Relaxed point defects in SiSe (P21/c)

Each is one defect in a periodic cell, named by the atoms that it adds and removes. Nearby atoms may have rearranged, and its site needn't be the most stable one. Unless it was free, the lattice is the bulk crystal's, which may come from another functional.

One Si vacancy (Se24Si23, charge -2), relaxed in r2SCAN+rVV10:
47
Lattice="1.7791 7.9038 -6.7482 -7.335 7.9038 -0.0338 5.5559 7.9038 6.782" pbc="T T T"
Si 1.011 7.549 -5.321
Si -5.433 13.227 -4.94
Si 1.258 9.886 -4.78
Se -0.893 10.576 -3.885
Se -1.158 14.585 -3.915
Se 2.744 13.036 -2.995
Se -4.341 9.09 -2.877
Se 2.699 9.212 -2.938
Se -4.36 13.132 -2.897
Si -0.15 2.998 -1.888
Si -0.181 18.79 -1.851
Si -0.171 6.915 -1.845
Si -0.209 10.842 -1.758
Si -0.19 14.789 -1.849
Si 1.103 4.953 -1.562
Si 1.055 12.818 -1.51
Si 1.034 16.788 -1.519
Si 1.049 8.887 -1.441
Se -2.055 19.035 -0.554
Se -2.038 7.046 -0.506
Se -2.108 11.045 -0.481
Se -2.073 15.052 -0.55
Se 5.367 15.152 -0.519
Se -1.707 3.242 -0.294
Se 1.986 4.613 0.515
Se -5.702 8.592 0.543
Se 2.084 12.692 0.548
Se 2.016 16.627 0.547
Se 1.977 20.547 0.538
Se 2.088 8.651 0.593
Si -1.029 6.537 1.529
Si -1.062 10.727 1.536
Si -1.062 14.862 1.509
Si -1.062 19.025 1.53
Si -0.044 4.314 1.619
Si 0.155 8.642 1.832
Si 0.185 12.802 1.834
Si 0.156 16.937 1.874
Se -2.952 10.632 2.844
Se 4.386 10.744 2.828
Se -2.956 14.582 2.779
Se 4.635 14.646 2.803
Se 1.113 9.051 3.895
Se 1.17 13.017 3.902
Si -1.951 14.869 4.83
Si -0.721 12.876 5.201
Si -0.698 16.822 5.177

One Si vacancy (Se24Si23, charge -4), relaxed in r2SCAN+rVV10:
47
Lattice="1.7791 7.9038 -6.7482 -7.335 7.9038 -0.0338 5.5559 7.9038 6.782" pbc="T T T"
Si 0.835 10.226 -5.195
Si 1.293 7.866 -5.075
Si -5.5 13.426 -4.967
Se -0.843 7.003 -3.942
Se -1.065 10.824 -3.909
Se -1.126 14.742 -3.92
Se 2.613 8.821 -3.041
Se -4.371 8.982 -2.923
Se 2.855 12.689 -2.855
Se -4.458 12.913 -2.906
Si -0.169 2.958 -1.883
Si -0.133 18.814 -1.874
Si -0.199 6.875 -1.797
Si -0.204 10.775 -1.793
Si -0.156 14.786 -1.843
Si 1.043 4.918 -1.509
Si 1.027 8.816 -1.466
Si 0.993 12.768 -1.51
Si 1.014 16.793 -1.542
Se -2.094 6.781 -0.504
Se -2.096 10.837 -0.495
Se -2.037 14.886 -0.533
Se -1.994 18.897 -0.529
Se 5.562 14.871 -0.325
Se -5.655 8.788 0.519
Se 2.006 12.875 0.542
Se 1.989 16.845 0.531
Se 1.945 20.765 0.519
Se 2.014 4.772 0.571
Se 2.048 8.833 0.592
Si -1.008 6.594 1.523
Si -1.001 10.782 1.536
Si -1.02 14.979 1.54
Si -0.995 19.189 1.544
Si 0.081 4.477 1.82
Si 0.1 8.687 1.821
Si 0.079 12.883 1.823
Si 0.091 17.07 1.837
Se -2.924 10.813 2.821
Se 4.406 11.014 2.824
Se -2.968 14.853 2.772
Se 1.115 8.783 3.895
Se 1.171 12.823 3.856
Si -1.945 14.87 4.829
Si -0.719 12.905 5.157
Si -0.712 16.808 5.152
Se 3.565 10.769 6.273

One Se vacancy (Se23Si24, charge -2), loosely relaxed in r2SCAN+rVV10:
47
Lattice="1.7791 7.9038 -6.7482 -7.335 7.9038 -0.0338 5.5559 7.9038 6.782" pbc="T T T"
Si -4.671 16.671 -5.681
Si 0.948 7.104 -5.431
Si 1.101 10.525 -5.125
Se -0.876 6.899 -3.96
Se -0.939 10.566 -3.947
Se -1.133 14.571 -3.935
Se -4.418 13.147 -2.932
Se 2.883 13.284 -2.858
Se 2.717 9.585 -2.844
Se -4.604 9.067 -2.642
Si -0.034 6.934 -1.832
Si -0.138 10.781 -1.823
Si -0.179 14.765 -1.848
Si -0.228 18.728 -1.838
Si 1.07 4.877 -1.556
Si 1.063 12.79 -1.531
Si 1.174 8.907 -1.412
Si 1.014 16.769 -1.445
Se -1.947 7.236 -0.554
Se -2.072 15.084 -0.573
Se -2.052 11.148 -0.548
Se 5.138 14.865 -0.533
Se -2.104 18.924 -0.528
Se -1.919 3.37 -0.358
Se 2.11 4.666 0.49
Se 2.003 20.54 0.467
Se 2.036 12.663 0.553
Se 2.116 8.677 0.68
Se 1.925 16.608 0.675
Si -1.012 6.794 1.511
Si -1.085 10.797 1.512
Si -1.148 14.807 1.518
Si -1.147 18.817 1.567
Si 0.218 4.786 1.82
Si 0.124 12.818 1.818
Si 0.128 20.812 1.788
Si 0.187 8.813 1.893
Si 0.044 16.804 2.02
Se -3.07 14.519 2.738
Se -2.966 10.562 2.829
Se 4.255 10.858 2.84
Se 1.08 13.101 3.885
Se 1.092 9.213 3.99
Si -2.139 14.791 4.835
Si 5.27 10.871 4.907
Si -0.812 12.847 5.176
Si -1.021 16.752 5.42

One Se vacancy (Se23Si24, charge -1, atomic moments summing to 0.4 μB), loosely relaxed in r2SCAN+rVV10:
47
Lattice="1.7791 7.9038 -6.7482 -7.335 7.9038 -0.0338 5.5559 7.9038 6.782" pbc="T T T"
Si 2.215 8.863 -5.45
Si 0.755 6.991 -5.348
Si 0.774 10.738 -5.297
Se -1.049 6.797 -3.905
Se -1.071 10.579 -3.916
Se -1.08 14.572 -3.917
Se 2.881 9.269 -3.059
Se -4.444 13.144 -2.899
Se 2.958 13.168 -2.87
Se -4.607 9.14 -2.566
Si -0.09 10.802 -1.859
Si -0.091 6.918 -1.826
Si -0.123 14.792 -1.834
Si -0.158 18.737 -1.842
Si 1.035 4.867 -1.551
Si 1.198 8.86 -1.58
Si 1.109 12.806 -1.544
Si 1.097 16.781 -1.449
Si -6.564 8.878 -1.261
Se -2.009 15.121 -0.557
Se -2.11 3.418 -0.513
Se -1.959 7.307 -0.521
Se -1.955 11.188 -0.538
Se 5.112 14.903 -0.535
Se -2.043 18.945 -0.547
Se 2.051 4.522 0.492
Se 2.129 8.634 0.535
Se 2.061 12.617 0.544
Se 2.005 20.617 0.513
Se 1.98 16.623 0.694
Si -0.976 6.863 1.516
Si -0.997 10.817 1.523
Si -1.084 14.81 1.529
Si -1.113 18.775 1.558
Si 0.193 4.832 1.83
Si 0.116 20.783 1.822
Si 0.264 8.841 1.873
Si 0.179 12.832 1.85
Si 0.097 16.795 2.051
Se -2.882 10.563 2.822
Se 4.29 10.736 2.825
Se -2.998 14.57 2.77
Se 1.123 13.168 3.919
Se 1.185 9.196 3.973
Si 5.238 10.856 4.911
Si -2.111 14.805 4.89
Si -0.774 12.87 5.196

One interstitial Si atom (Se24Si25, charge +2), loosely relaxed in r2SCAN+rVV10:
49
Lattice="1.7791 7.9038 -6.7482 -7.335 7.9038 -0.0338 5.5559 7.9038 6.782" pbc="T T T"
Si 0.747 7.076 -5.264
Si 0.297 11.068 -5.029
Si -5.418 12.952 -4.868
Si 1.635 9.201 -4.773
Se -1.086 14.543 -3.988
Se -1.525 10.872 -3.714
Se -4.375 9.369 -2.992
Se 2.941 9.349 -2.904
Se -4.378 13.189 -2.819
Se 2.898 13.247 -2.786
Si -0.07 6.972 -1.877
Si -0.157 14.771 -1.896
Si -0.248 10.885 -1.799
Si -0.287 18.584 -1.812
Si -0.214 2.992 -1.668
Si 1.061 4.95 -1.551
Si 1.12 8.951 -1.552
Si 1.056 12.813 -1.467
Si 1.095 16.708 -1.546
Se -1.875 7.431 -0.568
Se -2.021 15.239 -0.623
Se 5.427 15.424 -0.596
Se -2.141 3.482 -0.476
Se -2.095 19.174 -0.483
Se -2.02 11.354 -0.413
Se -4.967 7.963 0.143
Si -6.292 9.821 0.059
Se 2.083 8.595 0.516
Se 2.05 16.434 0.513
Se 1.898 4.223 0.576
Se 2.021 12.545 0.622
Se 1.949 20.307 0.603
Si -0.977 7.027 1.506
Si -1.126 14.925 1.471
Si -1.059 10.926 1.623
Si -1.106 18.864 1.583
Si 0.181 16.896 1.742
Si 0.125 12.957 1.837
Si 0.255 8.988 1.862
Si 0.047 4.961 1.967
Se -3.003 14.436 2.719
Se -2.967 10.525 2.837
Se 4.469 14.529 2.856
Se 4.514 10.309 3.058
Se 1.15 9.399 3.945
Se 1.026 13.345 4.055
Si 0.133 15.534 4.71
Si -2.032 14.624 4.777
Si -0.878 12.636 5.318

One interstitial Si atom (Se24Si25, charge -2), loosely relaxed in r2SCAN+rVV10:
49
Lattice="1.7791 7.9038 -6.7482 -7.335 7.9038 -0.0338 5.5559 7.9038 6.782" pbc="T T T"
Si -4.2 15.297 -5.72
Si 0.669 10.842 -5.203
Si -5.188 13.1 -4.93
Si 1.689 8.81 -4.68
Se -1.273 10.715 -3.949
Se -1.257 14.529 -3.924
Se -4.256 9.036 -3.067
Se -4.298 13.07 -2.781
Se 2.874 13.178 -2.818
Se 2.816 9.306 -2.715
Si -0.216 6.86 -1.882
Si -0.268 10.9 -1.888
Si -0.264 14.842 -1.856
Si -0.023 2.954 -1.837
Si -0.218 18.824 -1.848
Si 1.006 16.813 -1.57
Si 1.125 4.964 -1.53
Si 0.934 8.902 -1.53
Si -5.929 9.016 -1.512
Si 0.999 12.852 -1.527
Se -1.948 3.183 -0.579
Se -2.056 7.078 -0.55
Se -2.086 11.295 -0.545
Se -2.106 15.147 -0.538
Se 5.273 15.108 -0.5
Se -2.017 19.118 -0.465
Se -4.502 9.047 0.253
Se 2.015 16.321 0.423
Se 1.946 19.964 0.427
Se 1.893 8.553 0.534
Se 1.96 12.425 0.519
Se 2.013 4.763 0.586
Si -1.146 6.897 1.545
Si -1.145 10.92 1.537
Si -0.876 18.923 1.549
Si -1.133 14.858 1.556
Si 5.986 14.823 1.66
Si 0.176 16.812 1.74
Si 0.056 8.903 1.843
Si 0.116 12.895 1.849
Si 0.122 4.939 1.873
Se 4.6 10.442 2.893
Se -2.994 10.532 2.859
Se -2.711 14.335 3.019
Se 4.182 14.322 2.962
Se 1.093 9.165 3.867
Se 1.137 13.057 3.897
Si -0.76 12.874 5.161
Si -1.579 14.983 5.745

One interstitial Si atom (Se24Si25, charge -4), loosely relaxed in r2SCAN+rVV10:
49
Lattice="1.7791 7.9038 -6.7482 -7.335 7.9038 -0.0338 5.5559 7.9038 6.782" pbc="T T T"
Si 0.92 7.11 -5.249
Si 2.143 9.183 -4.901
Si 0.35 10.858 -4.763
Se -1.251 14.764 -4.006
Se -1.753 10.622 -3.888
Se -4.328 12.901 -3.085
Se 3.085 8.935 -2.791
Se 2.802 13.267 -2.778
Si -0.133 10.793 -2.246
Si -0.031 6.892 -1.873
Si -0.251 14.862 -1.941
Si -0.284 18.809 -1.928
Si 1.105 8.902 -1.651
Si 0.892 12.845 -1.626
Si 0.969 16.826 -1.588
Si 1.322 5.014 -1.501
Si 0.161 3.067 -0.99
Se -1.967 7.036 -0.63
Se -1.942 10.987 -0.631
Se -2.097 15.168 -0.605
Se -2.134 19.022 -0.599
Se 5.299 15.053 -0.479
Se -2.036 3.124 -0.353
Se -4.585 13.002 0.233
Se -5.287 8.103 0.374
Se 1.963 20.3 0.375
Se 1.974 8.895 0.503
Se 1.859 12.612 0.456
Se 1.918 16.494 0.48
Si 1.278 3.398 1.048
Si -1.083 6.916 1.486
Si -1.151 10.887 1.472
Si -1.157 14.899 1.485
Si -1.194 18.85 1.521
Si 0.129 20.779 1.706
Si 0.094 8.944 1.816
Si 0.028 12.88 1.791
Si 0.056 16.888 1.811
Si -0.149 4.863 2.036
Se -3.059 10.663 2.759
Se -3.022 14.582 2.807
Se 4.572 14.579 2.83
Se 4.533 10.547 3.016
Se 1.074 13.06 3.823
Se 1.101 16.919 3.849
Se 1.084 9.181 3.886
Si -2.007 14.886 4.855
Si -0.812 12.872 5.117
Si -0.726 16.793 5.218

One interstitial Si atom (Se24Si25, charge +1, atomic moments summing to 0.5 μB), loosely relaxed in r2SCAN+rVV10:
49
Lattice="1.7791 7.9038 -6.7482 -7.335 7.9038 -0.0338 5.5559 7.9038 6.782" pbc="T T T"
Si 0.869 7.129 -5.288
Si 0.45 11.086 -5.052
Si -5.395 12.948 -4.859
Si 1.847 9.252 -4.834
Se -1.218 14.624 -3.985
Se -1.432 10.852 -3.799
Se -4.272 9.231 -2.986
Se 2.959 9.348 -2.825
Se -4.345 13.147 -2.813
Se 2.851 13.286 -2.754
Si -0.085 6.986 -1.912
Si -0.241 14.766 -1.91
Si -0.276 10.881 -1.817
Si -0.349 18.572 -1.819
Si 1.025 16.691 -1.561
Si -0.004 2.947 -1.533
Si 1.089 5.013 -1.506
Si 1.093 8.963 -1.545
Si 0.997 12.823 -1.477
Se -1.932 7.39 -0.622
Se -2.081 15.224 -0.599
Se 5.441 15.377 -0.586
Se -2.015 3.436 -0.48
Se -2.102 11.297 -0.47
Se -2.118 19.128 -0.425
Se -5.126 7.61 0.122
Si -5.872 9.836 0.102
Se 2.01 16.375 0.478
Se 1.959 4.762 0.643
Se 2.016 8.704 0.55
Se 1.962 12.563 0.611
Se 1.906 20.138 0.582
Si -1.1 7.066 1.503
Si -1.162 14.935 1.487
Si -1.159 10.948 1.591
Si -1.071 18.86 1.626
Si 0.15 9.019 1.848
Si 0.062 12.948 1.82
Si 0.193 16.875 1.773
Si 0.058 5.09 1.946
Se -3.05 14.456 2.718
Se -3.061 10.585 2.833
Se 4.528 14.621 2.783
Se 4.64 10.311 3.179
Se 1.073 9.387 3.928
Se 0.985 13.235 4.015
Si 0.127 15.434 4.681
Si -2.046 14.609 4.759
Si -0.92 12.598 5.312

One interstitial Se atom (Se25Si24, charge +2), loosely relaxed in r2SCAN+rVV10:
49
Lattice="1.7791 7.9038 -6.7482 -7.335 7.9038 -0.0338 5.5559 7.9038 6.782" pbc="T T T"
Si 0.646 6.898 -5.206
Si 0.692 10.937 -5.216
Si 1.834 8.904 -4.835
Se -1.196 10.837 -3.902
Se -1.219 14.797 -3.914
Se 2.948 8.949 -2.837
Se -4.339 12.811 -2.846
Se 2.984 12.987 -2.806
Si -0.185 6.881 -1.864
Si -0.106 10.915 -1.893
Si -0.2 14.873 -1.861
Si -0.13 2.972 -1.776
Si -0.18 18.823 -1.818
Si 1.125 4.965 -1.492
Si 1.064 8.883 -1.522
Si 1.109 12.903 -1.504
Si 1.073 16.841 -1.515
Se -2.065 6.887 -0.564
Se -2.074 15.087 -0.563
Se -2.055 3.021 -0.536
Se -1.856 11.55 -0.503
Se 5.249 14.902 -0.501
Se -2.056 18.939 -0.509
Se -3.781 9.98 -0.043
Se -5.514 8.231 0.518
Se 2.051 8.847 0.541
Se 2.058 16.603 0.538
Se 2.031 5.093 0.595
Se 2.07 12.729 0.571
Se 2.065 20.491 0.572
Si -1.124 6.96 1.523
Si -1.112 14.85 1.502
Si -1.057 18.781 1.54
Si -1.041 10.97 1.609
Si 0.159 8.94 1.823
Si 0.182 16.785 1.834
Si 0.173 5.036 1.897
Si 0.228 12.919 1.917
Si 0.205 20.75 1.882
Se -2.989 14.66 2.798
Se 4.442 10.726 2.936
Se -2.948 10.793 2.855
Se 4.334 14.656 2.881
Se 1.148 9.034 3.891
Se 1.169 16.74 3.895
Se 1.206 12.984 3.982
Si -2.015 14.809 4.866
Si -0.722 16.751 5.183
Si -0.686 12.87 5.264

One interstitial Se atom (Se25Si24, charge -4), relaxed in r2SCAN+rVV10:
49
Lattice="1.7791 7.9038 -6.7482 -7.335 7.9038 -0.0338 5.5559 7.9038 6.782" pbc="T T T"
Si 0.81 7.037 -5.268
Si 2.024 9.043 -4.953
Si 0.36 10.743 -4.918
Se -0.969 14.823 -4.083
Se -1.629 10.897 -3.814
Se -4.334 12.801 -2.974
Se 2.954 8.84 -2.844
Se 2.894 12.861 -2.729
Si -0.157 6.959 -2.061
Si -0.138 14.819 -1.958
Si -0.316 10.85 -1.924
Si -0.21 18.754 -1.844
Si 1.173 5.145 -1.592
Si 1.007 8.941 -1.635
Si 1.024 16.786 -1.586
Si 0.949 12.824 -1.542
Si 0.1 3.053 -1.404
Se -1.928 6.807 -0.615
Se -2.03 14.857 -0.645
Se 5.315 14.862 -0.552
Se -2.123 10.818 -0.474
Se -2.058 18.783 -0.462
Se -1.999 2.982 -0.418
Se 1.955 6.246 0.18
Se -5.306 8.044 0.382
Se 1.873 9.514 0.436
Se 1.975 20.446 0.436
Se 1.895 12.986 0.539
Se 1.99 16.725 0.493
Se 1.456 3.154 1.006
Si -0.72 6.729 1.354
Si -1.12 14.835 1.472
Si -1.15 10.799 1.599
Si -1.062 18.81 1.623
Si 0.134 8.861 1.801
Si 0.009 12.826 1.83
Si 0.097 16.805 1.813
Si 0.147 20.774 1.792
Si 0.036 4.635 2.021
Se -3.046 14.788 2.737
Se 4.354 14.978 2.68
Se -3.061 10.847 2.873
Se 4.559 10.877 3.158
Se 1.152 8.908 3.865
Se 1.071 12.849 3.863
Se 1.139 16.775 3.859
Si -1.981 14.859 4.777
Si -0.822 12.841 5.154
Si -0.688 16.73 5.236

One interstitial Se atom (Se25Si24, charge +1, atomic moments summing to 0.6 μB), loosely relaxed in r2SCAN+rVV10:
49
Lattice="1.7791 7.9038 -6.7482 -7.335 7.9038 -0.0338 5.5559 7.9038 6.782" pbc="T T T"
Si 0.662 10.908 -5.216
Si 1.827 8.888 -4.865
Se -1.195 10.672 -3.868
Se -1.191 14.633 -3.903
Se -4.443 9.101 -2.89
Se 2.931 9.159 -2.867
Se -4.398 13.091 -2.838
Se 2.942 13.162 -2.827
Si -0.187 6.882 -1.871
Si -0.092 10.876 -1.865
Si -0.181 2.956 -1.812
Si -0.187 14.849 -1.845
Si -0.123 18.798 -1.792
Si 1.069 4.936 -1.503
Si 1.079 8.856 -1.531
Si 1.098 12.88 -1.502
Si 1.089 16.807 -1.496
Se -2.044 7.173 -0.567
Se -2.057 15.16 -0.552
Se -2.072 3.237 -0.538
Se -1.823 11.581 -0.464
Se 5.26 15.078 -0.514
Se -2.02 19.087 -0.53
Se -3.764 10.018 -0.004
Se -5.514 8.23 0.483
Se 2.053 8.641 0.534
Se 1.992 4.857 0.594
Se 2.071 12.587 0.557
Se 2.049 16.49 0.56
Se 2.066 20.466 0.591
Si -1.116 6.957 1.522
Si -1.092 14.812 1.506
Si -1.057 18.756 1.524
Si -0.98 10.933 1.633
Si 6.208 14.78 1.556
Si 0.189 8.901 1.847
Si 0.153 16.765 1.823
Si 0.124 4.997 1.891
Si 0.252 12.901 1.925
Si 0.183 20.731 1.878
Se -2.969 14.498 2.788
Se -2.869 10.628 2.889
Se 4.422 10.611 2.893
Se 4.347 14.547 2.871
Se 1.162 9.157 3.913
Se 1.215 13.157 3.989
Si -2.018 14.765 4.856
Si -0.785 16.734 5.15
Si -0.668 12.856 5.269

Si in place of one Se atom (Se23Si25, charge -2), loosely relaxed in r2SCAN+rVV10:
48
Lattice="1.7791 7.9038 -6.7482 -7.335 7.9038 -0.0338 5.5559 7.9038 6.782" pbc="T T T"
Si 0.812 7.052 -5.259
Si 0.743 10.883 -5.197
Si 2.087 8.962 -4.966
Se -1.158 10.619 -3.917
Se -1.173 14.586 -3.907
Se -4.367 9.132 -2.904
Se -4.41 13.092 -2.875
Se 2.92 13.098 -2.859
Se 2.941 9.12 -2.799
Si -0.135 2.985 -1.88
Si -0.197 6.963 -1.883
Si -0.175 10.913 -1.867
Si -0.176 14.872 -1.853
Si -0.168 18.849 -1.866
Si 1.027 4.992 -1.552
Si 1.053 8.928 -1.548
Si 1.05 12.893 -1.538
Si 1.042 16.853 -1.533
Si -6.174 8.99 -1.435
Se -2.073 7.185 -0.56
Se -2.003 3.141 -0.534
Se -2.044 11.116 -0.541
Se -2.045 15.064 -0.531
Se 5.314 15.054 -0.503
Se -2.037 19.003 -0.54
Se 1.981 4.607 0.521
Si -5.327 8.085 0.493
Se 1.997 8.597 0.534
Se 2.024 12.546 0.525
Se 2.012 16.483 0.514
Se 1.961 20.243 0.526
Si -1.102 6.981 1.51
Si -1.071 10.933 1.533
Si -1.068 14.875 1.544
Si -1.065 18.835 1.539
Si 0.121 4.993 1.831
Si 0.14 8.944 1.837
Si 0.167 12.906 1.849
Si 0.147 20.825 1.835
Si 0.165 16.852 1.855
Se -2.939 10.578 2.823
Se 4.434 14.514 2.85
Se 4.398 10.569 2.862
Se -2.862 14.487 2.877
Se 1.138 9.117 3.898
Se 1.15 13.077 3.924
Si -1.856 14.973 5.011
Si -0.741 12.927 5.241

Si in place of one Se atom (Se23Si25, charge -1, atomic moments summing to 0.4 μB), relaxed in r2SCAN+rVV10:
48
Lattice="1.7791 7.9038 -6.7482 -7.335 7.9038 -0.0338 5.5559 7.9038 6.782" pbc="T T T"
Si 0.745 6.974 -5.22
Si 0.729 10.809 -5.208
Si 2.091 8.889 -4.961
Se -1.172 10.596 -3.921
Se -1.162 14.533 -3.905
Se -4.407 9.209 -2.906
Se -4.412 13.157 -2.873
Se 2.915 9.215 -2.797
Se 2.911 13.183 -2.847
Si -0.144 2.905 -1.861
Si -0.181 6.895 -1.857
Si -0.194 10.852 -1.86
Si -0.188 18.789 -1.855
Si -0.179 14.816 -1.849
Si 1.051 4.908 -1.54
Si 1.055 8.874 -1.534
Si 1.055 12.831 -1.53
Si 1.051 16.806 -1.53
Si -6.186 8.888 -1.433
Se -2.055 7.249 -0.555
Se -2.003 3.26 -0.535
Se -2.055 11.192 -0.543
Se -2.05 15.142 -0.548
Se 5.306 15.124 -0.5
Se -2.055 19.096 -0.549
Se 2.013 4.577 0.534
Se 2.015 8.57 0.541
Se 2.028 12.535 0.537
Se 2.032 16.522 0.524
Se 2.028 20.463 0.526
Si -5.087 8.465 0.561
Si -1.089 6.903 1.507
Si -1.084 10.866 1.517
Si -1.08 14.836 1.518
Si -1.073 18.787 1.512
Si 0.144 4.912 1.844
Si 0.151 8.881 1.842
Si 0.155 12.85 1.842
Si 0.166 16.811 1.847
Si 0.16 20.773 1.844
Se -2.948 10.553 2.829
Se -2.933 14.531 2.834
Se 4.398 10.593 2.859
Se 4.405 14.541 2.861
Se 1.129 9.214 3.899
Se 1.133 13.155 3.901
Si -1.929 14.883 4.91
Si -0.739 12.874 5.214

Se in place of one Si atom (Se25Si23, charge +2), loosely relaxed in r2SCAN+rVV10:
48
Lattice="1.7791 7.9038 -6.7482 -7.335 7.9038 -0.0338 5.5559 7.9038 6.782" pbc="T T T"
Si 0.577 11.16 -5.229
Se 1.871 8.945 -4.911
Se -1.09 10.438 -3.906
Se -1.096 14.422 -3.941
Se -4.415 9.218 -2.861
Se -4.376 13.202 -2.879
Se 2.953 9.327 -2.777
Se 2.967 13.172 -2.807
Si -0.17 14.814 -1.858
Si -0.199 18.745 -1.863
Si -0.154 2.971 -1.843
Si -0.14 6.894 -1.843
Si -0.162 10.881 -1.802
Si 1.113 4.925 -1.51
Si 1.063 8.893 -1.48
Si 1.086 12.859 -1.507
Si 1.066 16.791 -1.531
Se -2.069 3.268 -0.56
Se -2.056 11.195 -0.552
Se -2.056 15.138 -0.581
Se -2.067 19.106 -0.552
Se -2.013 7.213 -0.544
Se 5.281 15.172 -0.522
Se 2.089 4.541 0.546
Se -5.292 8.449 0.494
Se 2.079 8.557 0.547
Se 2.031 16.493 0.538
Se 2.066 20.417 0.513
Se 2.042 12.521 0.555
Si -1.031 6.985 1.523
Si -1.078 10.901 1.515
Si 6.137 14.594 1.469
Si -1.091 14.825 1.486
Si -1.091 18.749 1.503
Si 0.207 8.956 1.85
Si 0.167 12.868 1.844
Si 0.169 16.784 1.847
Si 0.284 5.057 1.855
Si 0.247 20.679 1.859
Se -2.935 10.52 2.818
Se -2.958 14.511 2.797
Se 4.404 10.595 2.889
Se 4.384 14.5 2.878
Se 1.155 9.232 3.922
Se 1.133 13.187 3.908
Si -1.963 14.78 4.846
Si -0.721 12.81 5.205
Si -0.734 16.769 5.193

Se in place of one Si atom (Se25Si23, charge -2), loosely relaxed in r2SCAN+rVV10:
48
Lattice="1.7791 7.9038 -6.7482 -7.335 7.9038 -0.0338 5.5559 7.9038 6.782" pbc="T T T"
Se 1.966 8.965 -5.015
Si 0.607 10.809 -5.035
Si -5.35 12.947 -4.939
Se -1.16 14.461 -3.979
Se -1.324 10.638 -3.834
Se -4.351 9.259 -2.988
Se -4.334 13.279 -2.883
Se 2.743 13.596 -2.913
Se 2.754 10.338 -2.306
Si 0.085 6.99 -1.883
Si -0.16 14.714 -1.894
Si -0.313 10.824 -1.76
Si -0.217 18.746 -1.822
Si 0.012 2.866 -1.713
Si 0.981 16.744 -1.554
Si 1.165 4.923 -1.509
Si -6.059 8.721 -1.522
Si 1.083 12.693 -1.547
Si 1.201 9.042 -1.43
Se -1.848 7.343 -0.678
Se 5.234 15.044 -0.646
Se -2.04 15.218 -0.614
Se -1.904 3.299 -0.464
Se -2.221 11.216 -0.496
Se -2.035 19.145 -0.457
Se -5.001 7.592 0.041
Se 1.982 16.323 0.476
Se 1.911 20.061 0.505
Se 2.015 4.489 0.601
Se 1.983 12.431 0.571
Se 1.987 8.457 0.672
Si 6.345 14.95 1.348
Si -1.078 6.903 1.455
Si -1.175 10.875 1.528
Si -1.102 14.849 1.457
Si -1.012 18.85 1.579
Si 0.111 4.91 1.847
Si 0.107 12.857 1.816
Si 0.163 16.826 1.799
Si 0.095 8.901 1.862
Se -2.931 14.386 2.765
Se 4.613 14.568 2.836
Se -2.995 10.44 2.876
Se 4.54 10.458 3.007
Se 1.03 9.391 3.916
Se 1.081 13.248 3.862
Si -1.939 14.813 4.827
Si -0.745 12.827 5.214
